Relaxed structures from a DFT study of interstitial N at the basal ⟨a⟩ edge dislocation in Co (P63/mmc)

They can include metastable forms and reference structures, such as a clean host or a free molecule. Learned potentials proposed many of the starting structures, and made any amorphous part.

The defect in the perfect supercell (Co256N, net moment 421 μB), relaxed in RPBE with the first 20 atoms held:
257
Lattice="20.1267 0 0 10.0633 16.312 0 0 0 8.7151" pbc="T T T"
Co 11.321 6.117 0.726
Co 13.837 6.117 0.726
Co 12.579 0 1.453
Co 12.579 4.078 1.453
Co 22.643 12.234 1.453
Co 12.579 2.039 2.905
Co 12.579 6.117 2.905
Co 22.642 14.273 2.905
Co 21.385 12.234 3.631
Co 23.9 12.234 3.631
Co 11.321 6.117 5.084
Co 13.837 6.117 5.084
Co 12.579 0 5.81
Co 12.579 4.078 5.81
Co 22.643 12.234 5.81
Co 12.579 2.039 7.263
Co 12.579 6.117 7.263
Co 22.642 14.273 7.263
Co 21.385 12.234 7.989
Co 23.9 12.234 7.989
N 2.515 1.019 -0.001
Co 6.309 2.043 0.73
Co 8.819 2.039 0.726
Co 11.325 2.039 0.726
Co 13.834 2.039 0.727
Co 16.341 2.039 0.726
Co 18.85 2.043 0.73
Co 6.294 6.123 0.727
Co 8.807 6.118 0.727
Co 16.351 6.118 0.727
Co 18.865 6.124 0.727
Co 21.382 6.129 0.729
Co 23.905 6.129 0.729
Co 6.29 10.196 0.726
Co 8.804 10.192 0.727
Co 11.321 10.191 0.727
Co 13.838 10.191 0.728
Co 16.355 10.192 0.727
Co 18.87 10.196 0.726
Co 21.386 10.197 0.727
Co 23.901 10.197 0.727
Co 11.309 14.25 0.734
Co 13.85 14.249 0.734
Co 16.363 14.266 0.727
Co 18.876 14.271 0.727
Co 21.387 14.272 0.727
Co 23.9 14.272 0.727
Co 26.411 14.271 0.726
Co 28.923 14.266 0.726
Co 3.84 2.083 0.762
Co 21.319 2.083 0.764
Co 7.563 -0.001 1.451
Co 10.07 -0.001 1.454
Co 15.087 -0.001 1.454
Co 17.593 -0.001 1.452
Co 5.046 4.092 1.457
Co 7.553 4.08 1.452
Co 10.066 4.079 1.453
Co 15.09 4.079 1.453
Co 17.603 4.081 1.451
Co 20.11 4.092 1.457
Co 22.642 4.102 1.462
Co 5.033 8.161 1.453
Co 7.548 8.157 1.453
Co 10.062 8.154 1.452
Co 12.578 8.154 1.452
Co 15.094 8.154 1.452
Co 17.609 8.157 1.452
Co 20.124 8.161 1.452
Co 22.642 8.161 1.451
Co 10.059 12.229 1.452
Co 12.578 12.223 1.454
Co 15.097 12.229 1.452
Co 17.613 12.231 1.453
Co 20.128 12.234 1.453
Co 25.157 12.234 1.452
Co 27.671 12.232 1.453
Co 12.578 16.265 1.524
Co 15.14 16.294 1.471
Co 30.143 16.294 1.472
Co 5.049 2.042 2.909
Co 7.558 2.04 2.904
Co 10.07 2.04 2.906
Co 15.09 2.04 2.905
Co 17.601 2.04 2.904
Co 20.109 2.043 2.91
Co 5.034 6.124 2.908
Co 7.55 6.119 2.906
Co 10.065 6.117 2.905
Co 15.094 6.117 2.905
Co 17.61 6.119 2.906
Co 20.125 6.125 2.908
Co 22.643 6.124 2.908
Co 7.548 10.195 2.906
Co 10.063 10.19 2.907
Co 12.58 10.189 2.908
Co 15.097 10.19 2.907
Co 17.612 10.195 2.906
Co 20.128 10.197 2.907
Co 22.643 10.198 2.906
Co 25.159 10.197 2.906
Co 10.057 14.265 2.91
Co 12.58 14.257 2.922
Co 15.102 14.265 2.91
Co 17.617 14.272 2.905
Co 20.13 14.272 2.906
Co 25.156 14.272 2.905
Co 27.67 14.272 2.905
Co 2.516 2.056 2.95
Co 6.303 -0.001 3.632
Co 8.812 0 3.631
Co 11.323 -0.001 3.632
Co 13.833 0 3.632
Co 16.345 -0.001 3.631
Co 18.854 -0.001 3.633
Co 3.779 4.086 3.631
Co 6.295 4.082 3.631
Co 8.808 4.078 3.631
Co 11.322 4.078 3.632
Co 13.834 4.078 3.631
Co 16.348 4.079 3.631
Co 18.862 4.082 3.631
Co 21.377 4.086 3.631
Co 6.29 8.158 3.631
Co 8.805 8.155 3.631
Co 11.32 8.154 3.63
Co 13.836 8.153 3.63
Co 16.352 8.155 3.631
Co 18.866 8.158 3.631
Co 21.383 8.162 3.63
Co 23.9 8.162 3.63
Co 8.802 12.23 3.631
Co 11.318 12.225 3.631
Co 13.839 12.225 3.631
Co 16.355 12.23 3.631
Co 18.87 12.234 3.631
Co 26.414 12.234 3.631
Co 11.311 16.308 3.634
Co 13.846 16.308 3.634
Co 3.784 2.043 5.08
Co 6.304 2.04 5.082
Co 8.813 2.039 5.084
Co 11.325 2.039 5.084
Co 13.835 2.039 5.083
Co 16.346 2.039 5.084
Co 18.855 2.04 5.083
Co 21.375 2.043 5.081
Co 6.293 6.121 5.084
Co 8.807 6.117 5.084
Co 16.352 6.117 5.084
Co 18.866 6.121 5.085
Co 21.383 6.126 5.085
Co 23.903 6.126 5.085
Co 6.29 10.196 5.084
Co 8.805 10.193 5.084
Co 11.321 10.189 5.085
Co 13.838 10.189 5.085
Co 16.355 10.193 5.084
Co 18.87 10.196 5.084
Co 21.385 10.198 5.085
Co 23.902 10.197 5.085
Co 11.316 14.264 5.084
Co 13.844 14.264 5.084
Co 16.36 14.269 5.084
Co 18.873 14.272 5.084
Co 21.387 14.272 5.084
Co 23.9 14.273 5.083
Co 26.413 14.273 5.084
Co 28.927 14.269 5.085
Co 7.556 -0.001 5.811
Co 10.068 -0.001 5.81
Co 15.088 -0.001 5.81
Co 17.6 -0.001 5.811
Co 5.037 4.086 5.805
Co 7.551 4.079 5.81
Co 10.065 4.079 5.81
Co 15.091 4.079 5.809
Co 17.605 4.079 5.81
Co 20.119 4.086 5.805
Co 22.642 4.093 5.793
Co 7.547 8.156 5.809
Co 10.062 8.154 5.809
Co 12.578 8.153 5.809
Co 15.094 8.154 5.809
Co 17.609 8.156 5.809
Co 20.125 8.161 5.809
Co 22.642 8.162 5.807
Co 25.158 8.16 5.809
Co 7.545 12.232 5.809
Co 10.061 12.226 5.808
Co 12.578 12.227 5.807
Co 15.096 12.226 5.807
Co 17.612 12.232 5.809
Co 20.127 12.234 5.81
Co 25.157 12.234 5.81
Co 12.579 16.294 5.764
Co 15.112 16.308 5.805
Co 30.172 16.309 5.806
Co 2.516 2.087 7.191
Co 5.078 2.057 7.243
Co 20.081 2.057 7.244
Co 7.565 2.04 7.264
Co 10.071 2.04 7.262
Co 15.087 2.04 7.262
Co 17.595 2.04 7.264
Co 5.035 6.122 7.263
Co 7.551 6.119 7.262
Co 10.065 6.117 7.263
Co 15.094 6.117 7.263
Co 17.609 6.12 7.263
Co 20.125 6.122 7.263
Co 22.643 6.128 7.261
Co 7.547 10.194 7.262
Co 10.062 10.19 7.263
Co 12.58 10.19 7.264
Co 15.098 10.19 7.263
Co 17.613 10.194 7.263
Co 20.128 10.197 7.263
Co 22.644 10.197 7.264
Co 25.159 10.197 7.263
Co 12.58 14.249 7.253
Co 10.049 14.259 7.258
Co 15.111 14.258 7.258
Co 17.619 14.27 7.264
Co 20.131 14.272 7.263
Co 25.155 14.272 7.262
Co 27.668 14.27 7.263
Co 8.817 0 7.989
Co 11.324 -0.001 7.989
Co 13.833 -0.001 7.989
Co 16.339 0 7.989
Co 3.785 4.101 7.981
Co 6.298 4.085 7.989
Co 8.81 4.08 7.989
Co 11.322 4.079 7.989
Co 13.834 4.079 7.989
Co 16.346 4.08 7.989
Co 18.858 4.085 7.989
Co 21.371 4.101 7.981
Co 6.29 8.159 7.988
Co 8.805 8.155 7.989
Co 11.32 8.154 7.988
Co 13.836 8.154 7.988
Co 16.352 8.155 7.989
Co 18.866 8.159 7.988
Co 21.383 8.16 7.988
Co 23.9 8.16 7.988
Co 8.801 12.228 7.989
Co 11.317 12.222 7.987
Co 13.839 12.222 7.986
Co 16.356 12.227 7.989
Co 18.87 12.233 7.988
Co 26.414 12.233 7.988
Co 11.255 16.266 7.952
Co 13.901 16.268 7.951
Co 16.371 16.308 7.985
Co 28.912 16.308 7.985
